Relaxed structures from a DFT study of the reaction O-H* + SiMe3(NMe2) → O-SiMe3* + HNMe2 (first ligand exchange) on hydroxylated monoclinic HfO2(-111), with 2.3 terminal OH and 2.3 bridging OH per nm²

They can include metastable forms and reference structures, such as a clean host or a free molecule. Learned potentials proposed many of the starting structures, and made any amorphous part.

A slab (C3H20Hf36O78Si), relaxed in r2SCAN+rVV10 with the first 45 atoms held:
138
Lattice="11.8704 0 0 -4.9449 11.0328 0 0 0 30" pbc="T T F"
H 5.751 0.775 6.004
H 0.148 4.439 6
H 6.411 8.122 6.001
O 6.536 0.742 6.556
O 0.933 4.409 6.553
O 7.196 8.091 6.554
H 7.313 2.317 6.789
H 1.708 5.995 6.787
H -3.897 9.674 6.787
O 7.827 3.063 7.194
O 2.221 6.74 7.193
O -3.384 10.418 7.194
O 10.59 0.437 7.717
O 4.985 4.115 7.717
O -0.62 7.793 7.717
O 4.18 0.523 7.891
O -1.425 4.201 7.891
O 4.84 7.878 7.891
O 1.743 1.992 8.309
Hf 9.5 2.307 8.263
O 8.008 5.67 8.308
Hf 3.895 5.984 8.263
O 2.403 9.348 8.307
Hf -1.71 9.662 8.263
Hf 6.26 0.164 8.485
O 8.253 0.694 8.528
Hf 3.756 2.563 8.468
Hf 0.655 3.841 8.484
O 2.648 4.372 8.528
Hf -1.849 6.241 8.467
Hf 6.92 7.519 8.484
O -2.957 8.05 8.527
Hf 4.416 9.918 8.467
Hf 0.508 0.409 8.787
Hf 6.774 4.087 8.787
Hf 1.168 7.764 8.787
O 5.817 2.115 9.188
O 0.213 5.793 9.187
O 6.478 9.47 9.187
O -0.555 2.245 9.378
O 5.71 5.923 9.378
O 0.105 9.6 9.378
O 8.502 3.201 9.729
O 2.897 6.879 9.728
O -2.708 10.556 9.728
O 3.699 2.774 10.436
O -1.906 6.446 10.435
O 4.361 10.122 10.435
O 6.614 0.149 10.785
O 1.009 3.827 10.788
O 7.276 7.503 10.789
O 0.207 0.298 10.939
O 6.469 3.976 10.939
O 0.865 7.656 10.94
Hf 5.488 1.979 11.297
Hf -0.113 5.654 11.296
Hf 6.152 9.331 11.297
Hf -0.267 2.276 11.544
Hf 5.997 5.955 11.546
Hf 0.394 9.635 11.55
O 4.222 0.414 11.608
O -1.379 4.088 11.62
O 4.885 7.769 11.615
O 9.627 1.679 11.676
Hf 8.511 3.49 11.75
O 4.021 5.361 11.685
O -1.582 9.035 11.689
Hf 2.904 7.173 11.753
Hf -2.697 10.849 11.75
Hf 8.361 0.118 11.986
Hf 2.753 3.801 11.994
Hf -2.849 7.47 11.991
O 1.772 1.796 12.353
O 8.037 5.465 12.354
O 2.435 9.15 12.353
O 7.235 1.949 12.503
O 1.629 5.632 12.506
O -3.971 9.304 12.51
O 4.543 3.004 12.851
O -1.061 6.669 12.85
O 5.217 10.361 12.85
O -0.276 2.528 13.58
O 5.996 6.227 13.575
O 0.406 9.931 13.573
O 8.807 3.511 13.915
O 3.199 7.215 13.927
O -2.412 10.892 13.922
O 2.407 3.66 14.098
O -3.191 7.324 14.092
O 3.096 11.017 14.085
Hf 1.48 1.677 14.502
Hf 7.735 5.348 14.503
Hf 2.133 9.043 14.51
O 5.604 1.393 14.755
Hf 7.592 1.923 14.81
Hf 4.494 3.217 14.814
O -0.007 5.065 14.778
Hf 2 5.616 14.825
Hf -1.115 6.883 14.811
O 6.263 8.744 14.758
Hf -3.609 9.28 14.803
Hf 5.162 10.565 14.813
O 0.252 0.09 15.027
Hf -1.262 3.461 15.031
O 6.514 3.769 15.004
Hf 5.005 7.144 15.037
O 0.897 7.456 14.984
Hf -0.597 10.833 15.045
O 4.078 5.232 15.345
O -1.516 8.92 15.302
O 9.674 1.568 15.42
O 3.263 1.672 15.562
O -2.353 5.315 15.565
O 3.929 9.025 15.574
O 0.431 2.708 16.117
O 6.686 6.385 16.107
O 1.083 10.06 16.104
H 0.976 3.412 16.523
H 7.208 7.124 16.495
H 1.598 10.809 16.509
O 7.315 1.324 16.737
O -3.765 8.715 16.742
O 1.825 5.249 16.796
H 8.107 1.281 17.278
H 1.063 5.553 17.295
H -0.637 7.694 17.434
H 2.474 0.206 17.674
H -1.926 6.464 17.7
H -0.904 10.369 17.697
C -1.499 7.409 18.052
Si -2.792 8.78 18.063
C -1.902 10.434 18.15
H -1.111 7.231 19.059
H -1.729 10.747 19.183
H 7.457 7.607 19.513
C 7.989 8.56 19.56
H 7.24 9.353 19.615
H -3.307 8.576 20.49

A slab (C3H20Hf36O78Si), relaxed in r2SCAN+rVV10 with the first 45 atoms held:
138
Lattice="11.8704 0 0 -4.9449 11.0328 0 0 0 30" pbc="T T F"
H 5.751 0.775 6.004
H 0.148 4.439 6
H 6.411 8.122 6.001
O 6.536 0.742 6.556
O 0.933 4.409 6.553
O 7.196 8.091 6.554
H 7.313 2.317 6.789
H 1.708 5.995 6.787
H -3.897 9.674 6.787
O 7.827 3.063 7.194
O 2.221 6.74 7.193
O -3.384 10.418 7.194
O 10.59 0.437 7.717
O 4.985 4.115 7.717
O -0.62 7.793 7.717
O 4.18 0.523 7.891
O -1.425 4.201 7.891
O 4.84 7.878 7.891
O 1.743 1.992 8.309
Hf 9.5 2.307 8.263
O 8.008 5.67 8.308
Hf 3.895 5.984 8.263
O 2.403 9.348 8.307
Hf -1.71 9.662 8.263
Hf 6.26 0.164 8.485
O 8.253 0.694 8.528
Hf 3.756 2.563 8.468
Hf 0.655 3.841 8.484
O 2.648 4.372 8.528
Hf -1.849 6.241 8.467
Hf 6.92 7.519 8.484
O -2.957 8.05 8.527
Hf 4.416 9.918 8.467
Hf 0.508 0.409 8.787
Hf 6.774 4.087 8.787
Hf 1.168 7.764 8.787
O 5.817 2.116 9.188
O 0.213 5.793 9.187
O 6.478 9.47 9.187
O -0.556 2.245 9.378
O 5.71 5.923 9.378
O 0.104 9.6 9.378
O 8.502 3.201 9.728
O 2.897 6.879 9.728
O -2.708 10.556 9.728
O 3.708 2.787 10.427
O -1.911 6.452 10.434
O 4.372 10.133 10.441
O 6.622 0.14 10.799
O 1.007 3.839 10.774
O 7.286 7.524 10.805
O 0.201 0.291 10.948
O 6.469 3.98 10.938
O 0.862 7.663 10.946
Hf 5.497 1.975 11.29
Hf -0.112 5.655 11.282
Hf 6.155 9.335 11.297
Hf -0.269 2.285 11.537
Hf 5.998 5.966 11.547
O 4.221 0.415 11.557
O -1.389 4.084 11.586
O 4.881 7.77 11.567
Hf 0.377 9.642 11.597
O 9.633 1.659 11.711
O 4.037 5.371 11.709
O -1.6 9.036 11.693
Hf -2.69 10.871 11.738
Hf 8.51 3.481 11.755
Hf 2.903 7.187 11.758
Hf 8.354 0.102 12.001
Hf 2.76 3.813 11.966
Hf -2.848 7.469 12.008
O 1.77 1.826 12.313
O 8.022 5.457 12.353
O 2.416 9.152 12.375
O 7.229 1.944 12.509
O 1.631 5.642 12.494
O -3.971 9.321 12.577
O 4.548 2.986 12.836
O -1.074 6.64 12.836
O 5.194 10.255 12.89
O -0.26 2.588 13.557
O 6.03 6.357 13.585
O 0.366 9.942 13.622
O -2.334 10.955 13.839
O 8.814 3.507 13.919
O 3.229 7.212 13.924
O 2.448 3.697 14.055
O -3.214 7.316 14.106
O 3.087 11.027 14.096
Hf 1.499 1.726 14.461
Hf 7.762 5.355 14.493
Hf 2.089 9.059 14.52
Hf -3.52 9.381 14.747
O 0.241 0.151 14.813
O 5.565 1.389 14.831
Hf 7.563 1.911 14.814
Hf 4.507 3.223 14.794
O 0.021 5.036 14.766
Hf 2.007 5.617 14.807
Hf -1.102 6.834 14.79
Hf 5.176 10.583 14.835
Hf -1.25 3.448 15.041
O 6.511 3.771 14.95
O 0.917 7.432 14.996
Hf 5.02 7.172 15.073
O -1.501 8.792 15.177
O 6.403 8.816 15.173
Hf -0.714 10.827 15.197
O 9.681 1.552 15.425
O 4.087 5.288 15.426
O 3.933 9.025 15.537
O 3.249 1.766 15.573
O -2.344 5.294 15.588
O 0.434 2.677 16.1
O 6.697 6.265 16.102
O 1.053 10.052 16.144
O -2.607 10.419 16.445
H 0.954 3.428 16.492
H 1.567 10.793 16.548
O 1.741 4.99 16.732
O 7.343 1.372 16.765
H 1.902 0.14 16.858
H 8.167 1.305 17.255
H 2.545 4.932 17.255
Si 6.708 6.261 17.759
H 4.279 6.914 17.851
H -3.42 8.025 17.944
H 5.323 8.349 17.921
H 7.232 3.839 17.979
H 5.507 4.135 18.104
H -2.727 6.404 18.083
C 5.227 7.308 18.243
C 6.488 4.526 18.389
C 8.291 7.027 18.365
H 5.105 7.322 19.329
H 6.556 4.484 19.479
H 8.295 7.126 19.453

A slab (C3H20Hf36O78Si), relaxed in r2SCAN+rVV10 with the first 45 atoms held:
138
Lattice="11.8704 0 0 -4.9449 11.0328 0 0 0 30" pbc="T T F"
H 5.751 0.775 6.004
H 0.148 4.439 6
H 6.411 8.122 6.001
O 6.536 0.742 6.556
O 0.933 4.409 6.553
O 7.196 8.091 6.554
H 7.313 2.317 6.789
H 1.708 5.995 6.787
H -3.897 9.674 6.787
O 7.827 3.063 7.194
O 2.221 6.74 7.193
O -3.384 10.418 7.194
O 10.59 0.437 7.717
O 4.985 4.115 7.717
O -0.62 7.793 7.717
O 4.18 0.523 7.891
O -1.425 4.201 7.891
O 4.84 7.878 7.891
O 1.743 1.992 8.309
Hf 9.5 2.307 8.263
O 8.008 5.67 8.308
Hf 3.895 5.984 8.263
O 2.403 9.348 8.307
Hf -1.71 9.662 8.263
Hf 6.26 0.164 8.485
O 8.253 0.694 8.528
Hf 3.756 2.563 8.468
Hf 0.655 3.841 8.484
O 2.648 4.372 8.528
Hf -1.849 6.241 8.467
Hf 6.92 7.519 8.484
O -2.957 8.05 8.527
Hf 4.416 9.918 8.467
Hf 0.508 0.409 8.787
Hf 6.774 4.087 8.787
Hf 1.168 7.764 8.787
O 5.817 2.115 9.188
O 0.213 5.793 9.187
O 6.478 9.47 9.187
O -0.555 2.245 9.378
O 5.71 5.923 9.378
O 0.105 9.6 9.378
O 8.502 3.201 9.729
O 2.897 6.879 9.728
O -2.708 10.556 9.728
O 3.708 2.786 10.427
O -1.911 6.452 10.434
O 4.372 10.134 10.442
O 6.622 0.14 10.8
O 1.007 3.839 10.773
O 7.286 7.525 10.805
O 0.201 0.291 10.949
O 6.469 3.98 10.938
O 0.862 7.663 10.946
Hf 5.497 1.975 11.29
Hf -0.112 5.655 11.282
Hf 6.155 9.336 11.298
Hf -0.269 2.285 11.537
Hf 5.998 5.966 11.547
O 4.221 0.415 11.557
O -1.389 4.085 11.587
O 4.881 7.77 11.568
Hf 0.377 9.642 11.597
O 9.633 1.658 11.711
O 4.037 5.372 11.708
O -1.6 9.036 11.693
Hf -2.689 10.871 11.738
Hf 8.511 3.48 11.755
Hf 2.903 7.187 11.758
Hf 8.354 0.102 12.002
Hf 2.76 3.813 11.965
Hf -2.848 7.469 12.008
O 1.77 1.826 12.312
O 8.022 5.457 12.353
O 2.417 9.152 12.376
O 7.229 1.943 12.509
O 1.631 5.642 12.494
O -3.972 9.321 12.578
O 4.548 2.987 12.834
O -1.074 6.641 12.835
O 5.194 10.254 12.893
O -0.261 2.587 13.557
O 6.028 6.354 13.585
O 0.366 9.939 13.622
O -2.335 10.956 13.838
O 8.813 3.507 13.92
O 3.23 7.212 13.925
O 2.448 3.697 14.053
O -3.215 7.316 14.105
O 3.087 11.026 14.099
Hf 1.499 1.726 14.46
Hf 7.763 5.354 14.492
Hf 2.09 9.059 14.521
Hf -3.52 9.382 14.746
O 0.241 0.151 14.813
O 5.564 1.389 14.827
Hf 7.561 1.911 14.817
Hf 4.506 3.224 14.791
O 0.02 5.036 14.764
Hf 2.005 5.617 14.805
Hf -1.102 6.834 14.789
Hf 5.176 10.583 14.838
Hf -1.251 3.447 15.042
O 6.51 3.771 14.953
O 0.917 7.431 14.996
Hf 5.022 7.169 15.074
O -1.503 8.793 15.176
O 6.403 8.816 15.176
Hf -0.714 10.827 15.196
O 9.679 1.552 15.429
O 4.087 5.288 15.428
O 3.933 9.022 15.542
O 3.249 1.768 15.572
O -2.344 5.295 15.589
O 0.434 2.677 16.1
O 6.705 6.272 16.101
O 1.051 10.052 16.144
O -2.603 10.425 16.444
H 0.954 3.429 16.49
H 1.566 10.793 16.549
O 1.737 4.984 16.728
O 7.331 1.366 16.763
H 1.909 0.149 16.854
H 8.146 1.314 17.269
H 2.54 4.921 17.251
Si 6.802 6.311 17.754
H 5.174 8.212 17.895
H -3.525 8.273 17.857
H -2.654 6.737 17.964
H 4.331 6.651 17.982
H 5.994 3.988 18.088
H 7.747 4.054 18.068
C 5.234 7.192 18.289
C 8.311 7.264 18.278
C 6.853 4.576 18.418
H 5.181 7.279 19.377
H 8.353 7.365 19.365
H 6.871 4.566 19.511
